Relaxed structures: Cmc21 Gd3GaO6(110) on P63/m Ca5P3O12F(11-20)

3 cells of Gd3GaO6(110) on 1 of Ca5P3O12F(11-20), with [1-10] along [0001]; the film is strained by −1.2% and −3.9% in the plane and +2.9% along its normal. The learned potential PET-MAD placed the film on the substrate, for up to three pairs of terminations. DFT then relaxed up to 6 Å on each side of the interface, with the rest of the substrate held and the rest of the film rigid, and the same atoms of each slab alone.

The interface (40 Ca, 8 F, 18 Ga, 54 Gd, 204 O and 24 P atoms), relaxed in r2SCAN+rVV10:
348
Lattice="6.8595 0 0 0 16.1424 0 0 0 53.76" pbc="T T F"
O 1.608 7.064 6.7
F 5.157 16.054 7.251
Ca 0.194 10.875 7.383
Ca 0.272 5.38 7.451
O 1.571 12.488 7.63
O 2.693 2.258 7.831
O 1.627 9.355 7.816
O 0.263 3.023 7.858
P 1.679 7.835 8.008
Ca 4.992 1.927 8.185
O 5.145 11.889 8.261
Ca 5.108 14.261 8.454
P 1.65 3.094 8.573
O 5.214 5.466 8.627
O 1.976 4.596 8.687
O 0.422 7.361 8.852
O 2.879 7.522 8.922
P 1.681 13.288 8.916
O 2.904 14.223 8.925
O 0.433 14.187 9.099
Ca 1.7 0.15 9.383
Ca 5.044 7.872 9.519
O 6.422 10.185 9.511
P 5.138 11.068 9.58
O 3.991 10.072 9.719
O 6.323 0.701 9.828
O 3.85 0.718 9.962
O 1.571 2.513 10.017
P 5.157 4.889 10.042
O 4.938 3.361 10.063
O 1.762 12.383 10.184
Ca 1.783 9.987 10.401
Ca 1.785 6.074 10.516
P 5.128 0.262 10.68
O 6.467 5.174 10.82
O 4.038 5.598 10.842
O 5.167 12.024 10.789
O 5.116 14.877 10.866
O 1.719 15.146 11.406
Ca 0.017 13.444 11.637
Ca 3.377 2.641 11.669
Ca 6.834 2.762 11.653
F 1.757 8.082 11.671
F 5.291 8.092 11.715
Ca 3.42 13.42 11.681
O 5.183 1.012 12.017
O 1.743 4.167 12.443
O 0.485 10.831 12.436
O 2.962 10.846 12.452
O 1.715 1.277 12.55
Ca 5.145 10.078 12.758
P 1.715 15.9 12.754
Ca 5.145 6.124 12.862
O 5.145 3.774 13.012
P 1.715 11.287 13.245
O 1.715 12.829 13.278
O 5.145 13.509 13.333
O 0.478 15.449 13.545
O 2.952 15.449 13.545
P 1.715 5.098 13.665
O 0.478 6.008 13.66
O 2.952 6.008 13.66
Ca 1.715 8.131 13.951
Ca 5.145 16.082 14.045
O 3.907 2.063 14.336
O 6.382 2.063 14.336
P 5.145 2.974 14.331
O 3.907 8.765 14.451
O 6.382 8.765 14.451
O 1.715 10.704 14.663
O 5.145 11.384 14.718
P 5.145 12.926 14.751
O 1.715 4.298 14.984
Ca 1.715 1.947 15.134
P 5.145 8.314 15.242
Ca 1.715 14.135 15.239
O 5.145 6.794 15.446
O 5.145 3.91 15.545
O 3.907 13.386 15.537
O 6.382 13.386 15.537
O 1.715 7.086 16.062
F 1.715 0 16.328
F 5.145 0 16.328
Ca 3.434 5.381 16.328
Ca 6.855 5.381 16.328
Ca 0.005 10.762 16.328
Ca 3.425 10.762 16.328
O 5.145 9.056 16.594
O 0.478 2.757 17.119
O 2.952 2.757 17.119
O 1.715 12.232 17.111
O 1.715 9.348 17.21
Ca 5.145 2.007 17.417
P 1.715 7.828 17.414
Ca 5.145 14.195 17.521
O 5.145 11.845 17.672
P 1.715 3.216 17.904
O 1.715 4.758 17.938
O 5.145 5.438 17.993
O 0.478 7.378 18.205
O 2.952 7.378 18.205
P 1.715 13.169 18.325
O 0.478 14.079 18.32
O 2.952 14.079 18.32
Ca 1.715 0.06 18.611
Ca 5.145 8.011 18.705
O 3.907 10.134 18.996
O 6.382 10.134 18.996
P 5.145 11.045 18.991
O 3.907 0.693 19.111
O 6.382 0.693 19.111
O 1.715 2.633 19.323
O 5.145 3.313 19.378
P 5.145 4.855 19.411
O 1.715 12.369 19.644
Ca 1.715 10.018 19.794
P 5.145 0.243 19.902
Ca 1.715 6.064 19.898
O 5.159 14.86 20.058
O 3.924 5.291 20.237
O 6.402 5.281 20.201
O 5.131 11.982 20.207
O 1.862 15.199 20.841
Ca 0.021 2.775 20.908
F 4.94 8.033 20.928
F 1.629 8.059 20.908
Ca 3.448 13.437 20.88
Ca 3.443 2.686 21.042
Ca 0.013 13.446 21.076
O 5.131 0.97 21.273
O 2.796 10.615 21.714
O 1.808 4.163 21.809
O 0.363 11.038 21.8
O 1.54 1.331 21.907
Ca 5.049 10.151 21.973
P 1.589 15.95 22.16
Ca 5.281 6.143 22.253
O 5.046 13.711 22.547
O 5.481 3.721 22.565
P 1.679 11.25 22.581
O 1.918 12.788 22.609
O 0.295 15.406 22.765
O 0.641 6.088 22.897
P 1.771 5.07 23.063
Ca 1.7 8.197 23.104
O 3.065 5.932 23.186
O 6.271 8.641 23.242
O 2.687 15.71 23.223
Ca 5.001 16.031 23.4
O 3.884 2.119 23.539
O 3.837 8.761 23.808
O 4.55 11.606 23.8
P 5.155 2.935 23.85
P 5.066 13.032 23.942
O 1.668 10.588 23.952
O 6.258 1.893 24.223
Ca 1.765 1.907 24.332
O 1.684 4.216 24.344
P 5.235 8.388 24.338
O 6.489 13.042 24.521
Ca 1.79 13.922 24.599
O 5.321 6.905 24.738
O 4.201 13.914 24.879
O 4.997 3.829 25.085
Ca 3.427 10.567 25.507
Ca 3.443 5.46 25.553
O 5.494 9.271 25.578
F 0.599 15.133 26.126
O 1.386 1.763 26.572
O 1.511 12.339 26.647
O 1.54 6.785 26.661
Gd 6.1 2.433 26.797
O 4.28 1.298 26.925
Gd 6.214 13.199 26.869
Gd 6.291 7.626 26.96
O 4.351 11.993 27.046
O 4.332 6.712 27.229
Ga 2.882 2.305 27.526
O 3.114 4.129 27.606
O 2.953 9.465 27.575
Ga 2.93 13.031 27.63
Ga 2.834 7.662 27.69
O 3.092 14.797 27.833
Gd 1.176 15.955 28.255
O 6.234 3.94 28.37
Gd 1.248 5.134 28.476
O 6.282 9.244 28.466
Gd 1.197 10.617 28.473
O 6.205 14.667 28.497
O 6.395 1.259 28.736
O 6.427 12.012 28.817
O 6.495 6.561 28.923
Gd 4.551 16.139 29.024
Gd 4.61 5.384 29.137
Gd 4.618 10.755 29.084
O 2.623 1.458 29.19
O 2.626 6.798 29.336
O 2.696 12.13 29.28
O 1.495 4.067 30.41
O 1.51 9.478 30.408
O 1.48 14.878 30.356
Gd 6.405 2.647 30.471
Gd 6.423 8.082 30.537
Gd 6.393 13.502 30.505
O 4.575 3.908 30.819
O 4.565 9.304 30.813
O 4.551 14.71 30.824
O 4.792 1.196 31.085
O 4.797 6.59 31.129
O 4.8 11.964 31.102
Gd 2.995 2.431 31.248
Gd 2.998 13.234 31.248
Gd 3.004 7.84 31.319
O 1.006 1.392 31.852
O 1.013 6.768 31.881
O 1.013 12.162 31.852
Ga 1.243 4.973 32.021
Ga 1.25 10.374 32.019
Ga 1.25 15.733 31.983
O 6.682 3.977 32.64
O 6.682 9.358 32.64
O 6.682 14.739 32.64
Gd 4.772 5.129 32.781
Gd 4.772 10.509 32.781
Gd 4.772 15.89 32.781
O 2.574 4.191 33.053
O 2.574 9.572 33.053
O 2.574 14.953 33.053
O 3.148 1.497 33.73
O 3.148 6.878 33.73
O 3.148 12.259 33.73
Gd 0.943 2.47 34.005
Gd 0.943 7.85 34.005
Gd 0.943 13.231 34.005
O 5.911 1.296 34.144
O 5.911 6.677 34.144
O 5.911 12.058 34.144
Ga 4.477 2.286 34.79
Ga 4.477 7.667 34.79
Ga 4.477 13.047 34.79
O 4.645 4.106 34.945
O 4.645 9.487 34.945
O 4.645 14.868 34.945
Gd 2.701 5.178 35.534
Gd 2.701 10.559 35.534
Gd 2.701 15.94 35.534
O 0.912 3.903 35.68
O 0.912 9.284 35.68
O 0.912 14.664 35.68
O 1.155 1.245 35.976
O 1.155 6.625 35.976
O 1.155 12.006 35.976
Gd 6.173 5.378 36.272
Gd 6.173 10.759 36.272
Gd 6.173 16.14 36.272
O 4.247 1.366 36.405
O 4.247 6.747 36.405
O 4.247 12.127 36.405
O 3.018 4.071 37.545
O 3.018 9.451 37.545
O 3.018 14.832 37.545
Gd 1.069 2.706 37.684
Gd 1.069 8.087 37.684
Gd 1.069 13.468 37.684
O 6.079 3.936 37.988
O 6.079 9.317 37.988
O 6.079 14.697 37.988
O 6.336 1.21 38.279
O 6.336 6.591 38.279
O 6.336 11.972 38.279
Gd 4.533 2.446 38.42
Gd 4.533 7.827 38.42
Gd 4.533 13.208 38.42
O 2.551 1.399 39.002
O 2.551 6.78 39.002
O 2.551 12.161 39.002
Ga 2.776 4.977 39.157
Ga 2.776 10.358 39.157
Ga 2.776 15.738 39.157
O 1.345 3.977 39.806
O 1.345 9.358 39.806
O 1.345 14.739 39.806
Gd 6.295 5.129 39.946
Gd 6.295 10.509 39.946
Gd 6.295 15.89 39.946
O 4.097 4.191 40.219
O 4.097 9.572 40.219
O 4.097 14.953 40.219
O 4.671 1.497 40.895
O 4.671 6.878 40.895
O 4.671 12.259 40.895
Gd 2.466 2.47 41.171
Gd 2.466 7.85 41.171
Gd 2.466 13.231 41.171
O 0.575 1.296 41.31
O 0.575 6.677 41.31
O 0.575 12.058 41.31
Ga 6 2.286 41.955
Ga 6 7.667 41.955
Ga 6 13.047 41.955
O 6.197 4.097 42.082
O 6.197 9.478 42.082
O 6.197 14.859 42.082
Gd 4.232 5.157 42.711
Gd 4.232 10.538 42.711
Gd 4.232 15.919 42.711
O 2.441 3.918 42.78
O 2.441 9.299 42.78
O 2.441 14.68 42.78
O 2.681 1.255 43.144
O 2.681 6.636 43.144
O 2.681 12.017 43.144
Gd 0.857 0.013 43.35
Gd 0.857 5.394 43.35
Gd 0.857 10.775 43.35
O 5.792 1.344 43.528
O 5.792 6.725 43.528
O 5.792 12.106 43.528
O 4.501 4.026 44.654
O 4.501 9.407 44.654
O 4.501 14.787 44.654
Gd 2.636 2.672 44.872
Gd 2.636 8.053 44.872
Gd 2.636 13.434 44.872
O 0.78 3.929 44.991
O 0.78 9.309 44.991
O 0.78 14.69 44.991
Gd 5.956 2.51 45.456
Gd 5.956 7.89 45.456
Gd 5.956 13.271 45.456
O 0.958 1.272 45.561
O 0.958 6.653 45.561
O 0.958 12.033 45.561
O 4.192 1.319 46.064
O 4.192 6.7 46.064
O 4.192 12.081 46.064
Ga 4.341 4.917 46.365
Ga 4.341 10.298 46.365
Ga 4.341 15.678 46.365
Gd 0.967 4.994 46.843
Gd 0.967 10.375 46.843
Gd 0.967 15.756 46.843
O 2.829 4.032 46.889
O 2.829 9.413 46.889
O 2.829 14.794 46.889
O 5.858 4.182 47.132
O 5.858 9.563 47.132
O 5.858 14.944 47.132

The strained slab of Cmc21 Gd3GaO6(110) alone (18 Ga, 54 Gd and 108 O atoms), relaxed in r2SCAN+rVV10:
180
Lattice="6.8595 0 0 0 16.1424 0 0 0 33.6" pbc="T T F"
O 1.35 1.519 6.55
O 1.351 6.9 6.55
O 1.351 12.28 6.55
O 4.354 1.32 6.795
Gd 6.213 2.349 6.816
O 4.355 6.701 6.795
Gd 6.213 7.73 6.816
O 4.355 12.082 6.795
Gd 6.213 13.111 6.816
Ga 2.866 2.239 7.33
Ga 2.866 7.62 7.33
Ga 2.866 13 7.33
O 3.057 4.015 7.622
O 3.057 9.396 7.622
O 3.057 14.777 7.622
O 6.258 3.957 8.207
Gd 1.262 5.213 8.241
O 6.258 9.338 8.207
Gd 1.262 10.593 8.241
O 6.258 14.719 8.207
Gd 1.262 15.974 8.241
O 6.415 1.262 8.674
O 6.416 6.643 8.674
O 6.416 12.023 8.674
Gd 4.564 0.006 8.871
Gd 4.564 5.387 8.871
Gd 4.564 10.768 8.871
O 2.684 1.401 9.062
O 2.684 6.781 9.062
O 2.684 12.162 9.062
O 1.457 4.115 10.23
O 1.457 9.496 10.23
O 1.457 14.877 10.23
Gd 6.384 2.727 10.356
Gd 6.384 8.108 10.356
Gd 6.384 13.489 10.356
O 4.551 3.958 10.623
O 4.551 9.339 10.623
O 4.551 14.72 10.623
O 4.782 1.229 10.933
O 4.782 6.61 10.933
O 4.782 11.991 10.933
Gd 2.981 2.477 11.056
Gd 2.981 7.858 11.056
Gd 2.981 13.239 11.056
O 0.995 1.422 11.675
O 0.995 6.803 11.675
O 0.995 12.183 11.675
Ga 1.228 5.007 11.839
Ga 1.227 10.388 11.839
Ga 1.227 15.769 11.839
O 6.659 4.001 12.461
O 6.659 9.382 12.461
O 6.659 14.762 12.461
Gd 4.749 5.152 12.602
Gd 4.749 10.533 12.602
Gd 4.749 15.914 12.602
O 2.551 4.215 12.875
O 2.551 9.596 12.875
O 2.551 14.976 12.875
O 3.125 1.521 13.551
O 3.125 6.902 13.551
O 3.125 12.283 13.551
Gd 0.92 2.494 13.827
Gd 0.92 7.874 13.827
Gd 0.92 13.255 13.827
O 5.888 1.32 13.966
O 5.888 6.701 13.966
O 5.888 12.082 13.966
Ga 4.454 2.31 14.611
Ga 4.454 7.691 14.611
Ga 4.454 13.071 14.611
O 4.622 4.13 14.766
O 4.622 9.511 14.766
O 4.622 14.892 14.766
Gd 2.678 5.202 15.355
Gd 2.678 10.583 15.355
Gd 2.678 15.963 15.355
O 0.889 3.927 15.501
O 0.889 9.307 15.501
O 0.889 14.688 15.501
O 1.132 1.269 15.797
O 1.132 6.649 15.797
O 1.132 12.03 15.797
Gd 6.15 0.022 16.093
Gd 6.15 5.402 16.093
Gd 6.15 10.783 16.093
O 4.224 1.39 16.226
O 4.224 6.77 16.226
O 4.224 12.151 16.226
O 2.995 4.094 17.366
O 2.995 9.475 17.366
O 2.995 14.856 17.366
Gd 1.046 2.73 17.506
Gd 1.046 8.111 17.506
Gd 1.046 13.492 17.506
O 6.056 3.96 17.809
O 6.056 9.341 17.809
O 6.056 14.721 17.809
O 6.313 1.234 18.101
O 6.313 6.615 18.101
O 6.313 11.996 18.101
Gd 4.51 2.47 18.242
Gd 4.51 7.851 18.242
Gd 4.51 13.232 18.242
O 2.528 1.423 18.824
O 2.528 6.804 18.824
O 2.528 12.185 18.824
Ga 2.753 5.001 18.979
Ga 2.753 10.382 18.979
Ga 2.753 15.762 18.979
O 1.322 4.001 19.627
O 1.322 9.382 19.627
O 1.322 14.762 19.627
Gd 6.272 5.152 19.767
Gd 6.272 10.533 19.767
Gd 6.272 15.914 19.767
O 4.074 4.215 20.04
O 4.074 9.596 20.04
O 4.074 14.976 20.04
O 4.648 1.521 20.716
O 4.648 6.902 20.716
O 4.648 12.283 20.716
Gd 2.443 2.494 20.992
Gd 2.443 7.874 20.992
Gd 2.443 13.255 20.992
O 0.552 1.32 21.131
O 0.552 6.701 21.131
O 0.552 12.082 21.131
Ga 5.977 2.31 21.777
Ga 5.977 7.691 21.777
Ga 5.977 13.071 21.777
O 6.174 4.121 21.903
O 6.174 9.502 21.903
O 6.174 14.883 21.903
Gd 4.209 5.181 22.532
Gd 4.209 10.562 22.532
Gd 4.209 15.943 22.532
O 2.418 3.942 22.601
O 2.418 9.323 22.601
O 2.418 14.704 22.601
O 2.658 1.279 22.965
O 2.658 6.66 22.965
O 2.658 12.041 22.965
Gd 0.834 0.037 23.171
Gd 0.834 5.418 23.171
Gd 0.834 10.799 23.171
O 5.769 1.368 23.349
O 5.769 6.749 23.349
O 5.769 12.13 23.349
O 4.478 4.05 24.475
O 4.478 9.431 24.475
O 4.478 14.811 24.475
Gd 2.613 2.696 24.693
Gd 2.613 8.077 24.693
Gd 2.613 13.458 24.693
O 0.757 3.953 24.812
O 0.757 9.333 24.812
O 0.757 14.714 24.812
Gd 5.932 2.533 25.277
Gd 5.932 7.914 25.277
Gd 5.932 13.295 25.277
O 0.934 1.296 25.382
O 0.934 6.676 25.382
O 0.934 12.057 25.382
O 4.168 1.343 25.885
O 4.168 6.724 25.885
O 4.168 12.105 25.885
Ga 4.318 4.941 26.187
Ga 4.318 10.322 26.187
Ga 4.318 15.702 26.187
O 2.806 4.056 26.711
Gd 0.944 5.018 26.664
O 2.806 9.437 26.711
Gd 0.944 10.399 26.664
O 2.806 14.818 26.711
Gd 0.944 15.78 26.664
O 5.835 4.206 26.953
O 5.835 9.587 26.953
O 5.835 14.967 26.953
